Relaxed crystal structures

YNb2Si2 (I4/mmm), relaxed in r2SCAN:
{"group": "I4/mmm", "cell": {"a": 4.02, "c": 11.657}, "sites": [["Y", "2a", 0, 0, 0], ["Nb", "4d", 0, 0.5, 0.25], ["Si", "4e", 0, 0, 0.398]]}

YZr2Si2 (I4/mmm), relaxed in r2SCAN:
{"group": "I4/mmm", "cell": {"a": 4.184, "c": 12.051}, "sites": [["Y", "2a", 0, 0, 0], ["Zr", "4d", 0, 0.5, 0.25], ["Si", "4e", 0, 0, 0.4019]]}

YCr2Si2 (I4/mmm), relaxed in r2SCAN:
{"group": "I4/mmm", "cell": {"a": 3.981, "c": 10.703}, "sites": [["Y", "2a", 0, 0, 0], ["Cr", "4d", 0, 0.5, 0.25], ["Si", "4e", 0, 0, 0.3886]]}

YNb2Si2 (P4/mbm), relaxed in r2SCAN:
{"group": "P4/mbm", "cell": {"a": 7.129, "c": 3.477}, "sites": [["Y", "2a", 0, 0, 0], ["Nb", "4h", 0.1668, 0.6668, 0.5], ["Si", "4g", 0.3788, 0.8788, 0]]}

YNb2Si2 (P4/mbm), relaxed in r2SCAN:
{"group": "P4/mbm", "cell": {"a": 6.837, "c": 7.836}, "sites": [["Y", "4h", 0.1777, 0.6777, 0.5], ["Nb", "4g", 0.1725, 0.6725, 0], ["Nb", "4e", 0, 0, 0.2038], ["Si", "8k", 0.3732, 0.8732, 0.2297]]}

YRh2Si2 (I4/mmm), relaxed in r2SCAN:
{"group": "I4/mmm", "cell": {"a": 4.041, "c": 9.951}, "sites": [["Y", "2a", 0, 0, 0], ["Rh", "4d", 0, 0.5, 0.25], ["Si", "4e", 0, 0, 0.3773]]}
